Relaxed structures from a DFT study of Pt on Si's site next to interstitial F in Si (Fd-3m)

They can include metastable forms, forms that only their symmetry keeps from distorting, and reference structures, such as a clean host or a free molecule. Many lattices were held, and may come from another functional. Learned potentials proposed many of the starting structures, and made any amorphous part.

A supercell with the defect (1 F, 1 Pt and 63 Si atoms, charge -1), relaxed in r2SCAN:
65
Lattice="10.8884 0 0 0 0 10.8885 0 -10.8885 0" pbc="T T T"
Si 6.154 -4.711 0.645
Si 8.758 -2.06 0.577
Si 3.441 -2.034 0.649
Si 6.162 -10.264 0.658
Si 0.703 -10.22 0.698
Si 3.419 -7.492 0.744
Si 8.846 -7.479 0.691
Si 0.663 -4.788 0.677
Si 10.072 -3.447 1.918
Si 10.223 -8.848 2.042
Si 7.463 -6.104 2.02
Si 4.785 -3.38 2.037
Si 2.056 -0.72 2.042
Si 4.758 -8.918 2.056
Si 2.047 -6.117 2.063
Si 7.525 -0.689 2.053
Si 0.506 -2.073 3.225
Si 8.875 -10.196 3.425
Si 0.693 -7.497 3.417
Si 6.131 -7.482 3.366
Si 8.812 -4.772 3.417
Si 3.414 -4.742 3.397
Si 6.145 -2.032 3.428
Si 3.424 -10.283 3.462
Si 1.78 -3.511 4.536
Si 7.539 -8.756 4.724
Si 2.06 -8.872 4.769
Si 4.754 -6.134 4.76
Si 10.207 -6.123 4.761
Si 7.485 -3.39 4.806
Si 10.222 -0.71 4.761
Si 4.908 -0.619 4.84
F 2.401 -2.181 5.268
Si 0.757 -10.282 6.133
Si 6.254 -10.077 6.102
Si 3.399 -7.493 6.136
Si 8.898 -7.49 6.13
Si 0.645 -4.774 6.143
Si 6.15 -4.811 6.149
Si 8.818 -1.991 6.166
Si 4.148 -1.62 6.821
Si 10.251 -8.898 7.459
Si 4.799 -8.82 7.487
Si 1.981 -6.18 7.488
Si 7.536 -6.136 7.502
Si 4.586 -3.706 7.517
Si 10.202 -3.363 7.493
Si 7.478 -0.566 7.526
Si 2.163 -0.616 7.607
Pt 5.951 -2.029 8.531
Si 8.897 -10.191 8.841
Si 0.633 -7.509 8.833
Si 3.431 -10.098 8.946
Si 6.144 -7.474 8.868
Si 3.293 -4.914 8.928
Si 8.803 -4.69 8.867
Si 0.726 -2.031 8.85
Si 7.287 -3.248 10.07
Si 4.822 -0.728 10.127
Si 7.513 -8.852 10.21
Si 10.176 -6.108 10.189
Si 2.038 -3.416 10.229
Si 10.226 -0.686 10.207
Si 2.026 -8.778 10.268
Si 4.777 -6.145 10.261

A supercell with the defect (1 F, 1 Pt and 63 Si atoms, charge -1), relaxed in HSE06:
65
Lattice="10.8884 0 0 0 0 10.8885 0 -10.8885 0" pbc="T T T"
Si 6.154 -4.711 0.646
Si 8.758 -2.06 0.58
Si 3.442 -2.037 0.647
Si 6.163 -10.268 0.653
Si 0.704 -10.218 0.697
Si 3.42 -7.494 0.743
Si 8.846 -7.477 0.695
Si 0.659 -4.789 0.68
Si 10.071 -3.447 1.921
Si 10.224 -8.849 2.042
Si 7.463 -6.102 2.023
Si 4.786 -3.383 2.037
Si 2.059 -0.718 2.039
Si 4.76 -8.922 2.053
Si 2.044 -6.121 2.06
Si 7.524 -0.69 2.053
Si 0.508 -2.071 3.225
Si 8.872 -10.195 3.425
Si 0.691 -7.499 3.418
Si 6.127 -7.482 3.365
Si 8.81 -4.77 3.422
Si 3.414 -4.75 3.392
Si 6.145 -2.033 3.429
Si 3.424 -10.282 3.462
Si 1.786 -3.51 4.53
Si 7.54 -8.752 4.722
Si 2.061 -8.871 4.768
Si 4.755 -6.133 4.762
Si 10.208 -6.122 4.761
Si 7.484 -3.388 4.81
Si 10.22 -0.709 4.761
Si 4.911 -0.617 4.841
F 2.433 -2.188 5.242
Si 0.756 -10.281 6.133
Si 6.255 -10.075 6.101
Si 3.398 -7.493 6.137
Si 8.897 -7.487 6.132
Si 0.645 -4.77 6.142
Si 6.146 -4.806 6.155
Si 8.814 -1.987 6.171
Si 4.148 -1.618 6.823
Si 10.252 -8.895 7.459
Si 4.799 -8.823 7.485
Si 1.979 -6.179 7.486
Si 7.535 -6.134 7.504
Si 4.574 -3.705 7.523
Si 10.199 -3.363 7.494
Si 7.478 -0.555 7.531
Si 2.16 -0.62 7.606
Pt 5.954 -2.032 8.523
Si 8.9 -10.185 8.845
Si 0.633 -7.509 8.835
Si 3.431 -10.104 8.942
Si 6.143 -7.476 8.868
Si 3.286 -4.919 8.934
Si 8.799 -4.688 8.87
Si 0.723 -2.033 8.852
Si 7.287 -3.246 10.072
Si 4.825 -0.733 10.117
Si 7.514 -8.85 10.212
Si 10.174 -6.107 10.189
Si 2.035 -3.417 10.232
Si 10.226 -0.685 10.21
Si 2.03 -8.779 10.265
Si 4.778 -6.146 10.261

A supercell with the defect (1 F, 1 Pt and 63 Si atoms, charge -1), relaxed in PBEsol:
65
Lattice="10.8884 0 0 0 0 10.8885 0 -10.8885 0" pbc="T T T"
Si 6.167 -4.706 0.641
Si 8.755 -2.065 0.569
Si 6.165 -10.273 0.655
Si 0.707 -10.221 0.701
Si 3.424 -7.49 0.748
Si 8.846 -7.482 0.69
Si 0.67 -4.795 0.678
Si 3.44 -2.029 0.653
Si 10.069 -3.458 1.911
Si 10.223 -8.85 2.042
Si 7.466 -6.104 2.021
Si 4.79 -3.383 2.03
Si 2.058 -0.719 2.047
Si 4.757 -8.925 2.055
Si 2.053 -6.113 2.071
Si 7.533 -0.691 2.054
Si 0.499 -2.068 3.217
Si 8.876 -10.195 3.431
Si 0.693 -7.496 3.416
Si 6.128 -7.481 3.362
Si 8.814 -4.773 3.423
Si 3.42 -4.734 3.402
Si 6.146 -2.034 3.421
Si 3.423 -10.282 3.465
Si 1.78 -3.5 4.535
Si 7.539 -8.749 4.722
Si 2.057 -8.869 4.77
Si 4.754 -6.133 4.766
Si 10.213 -6.119 4.764
Si 7.485 -3.388 4.806
Si 10.222 -0.714 4.761
Si 4.913 -0.617 4.831
F 2.409 -2.147 5.264
Si 0.755 -10.287 6.13
Si 6.262 -10.082 6.101
Si 3.401 -7.497 6.14
Si 8.901 -7.489 6.131
Si 0.654 -4.769 6.148
Si 6.155 -4.81 6.154
Si 8.818 -1.99 6.165
Si 4.148 -1.605 6.816
Si 10.245 -8.908 7.453
Si 4.8 -8.834 7.485
Si 1.982 -6.183 7.493
Si 7.541 -6.138 7.507
Si 4.572 -3.713 7.513
Si 10.199 -3.365 7.493
Si 7.476 -0.581 7.528
Si 2.157 -0.614 7.605
Pt 5.938 -2.03 8.522
Si 8.896 -10.199 8.843
Si 0.622 -7.512 8.828
Si 0.724 -2.033 8.848
Si 6.142 -7.479 8.865
Si 3.289 -4.92 8.943
Si 8.8 -4.684 8.874
Si 3.425 -10.097 8.951
Si 7.271 -3.234 10.054
Si 4.816 -0.735 10.127
Si 7.512 -8.856 10.208
Si 10.174 -6.106 10.189
Si 2.038 -3.411 10.233
Si 10.23 -0.688 10.211
Si 2.02 -8.767 10.271
Si 4.786 -6.146 10.265

A supercell with the defect (1 F, 1 Pt and 63 Si atoms, charge -1), relaxed in RPBE:
65
Lattice="10.8884 0 0 0 0 10.8885 0 -10.8885 0" pbc="T T T"
Si 6.161 -4.71 0.647
Si 8.757 -2.063 0.575
Si 6.163 -10.268 0.657
Si 0.705 -10.221 0.699
Si 3.423 -7.491 0.743
Si 8.847 -7.48 0.692
Si 0.667 -4.793 0.677
Si 3.438 -2.033 0.656
Si 10.068 -3.456 1.914
Si 10.223 -8.85 2.042
Si 7.465 -6.105 2.023
Si 4.787 -3.383 2.036
Si 2.056 -0.719 2.046
Si 4.758 -8.921 2.054
Si 2.05 -6.119 2.064
Si 7.527 -0.692 2.054
Si 0.501 -2.071 3.218
Si 8.874 -10.197 3.426
Si 0.693 -7.497 3.417
Si 6.128 -7.482 3.364
Si 8.813 -4.773 3.422
Si 3.418 -4.746 3.396
Si 6.145 -2.033 3.427
Si 3.424 -10.278 3.461
Si 1.777 -3.517 4.527
Si 7.54 -8.752 4.72
Si 2.058 -8.87 4.77
Si 4.755 -6.135 4.764
Si 10.211 -6.122 4.763
Si 7.485 -3.388 4.808
Si 10.222 -0.712 4.758
Si 4.912 -0.611 4.832
F 2.42 -2.163 5.254
Si 0.751 -10.282 6.131
Si 6.262 -10.079 6.103
Si 3.402 -7.496 6.14
Si 8.898 -7.488 6.131
Si 0.65 -4.773 6.148
Si 6.152 -4.809 6.153
Si 8.822 -1.99 6.164
Si 4.147 -1.596 6.821
Si 10.246 -8.901 7.456
Si 4.801 -8.83 7.487
Si 1.984 -6.182 7.492
Si 7.538 -6.136 7.506
Si 4.562 -3.709 7.498
Si 10.201 -3.365 7.494
Si 7.488 -0.571 7.522
Si 2.153 -0.611 7.608
Pt 5.947 -2.031 8.529
Si 8.899 -10.193 8.845
Si 0.627 -7.51 8.83
Si 0.724 -2.032 8.85
Si 3.425 -10.096 8.949
Si 6.144 -7.477 8.867
Si 3.291 -4.915 8.938
Si 8.802 -4.688 8.873
Si 7.286 -3.247 10.068
Si 4.809 -0.728 10.135
Si 7.512 -8.855 10.21
Si 10.175 -6.108 10.188
Si 2.037 -3.412 10.233
Si 10.228 -0.688 10.211
Si 2.021 -8.771 10.27
Si 4.784 -6.144 10.263
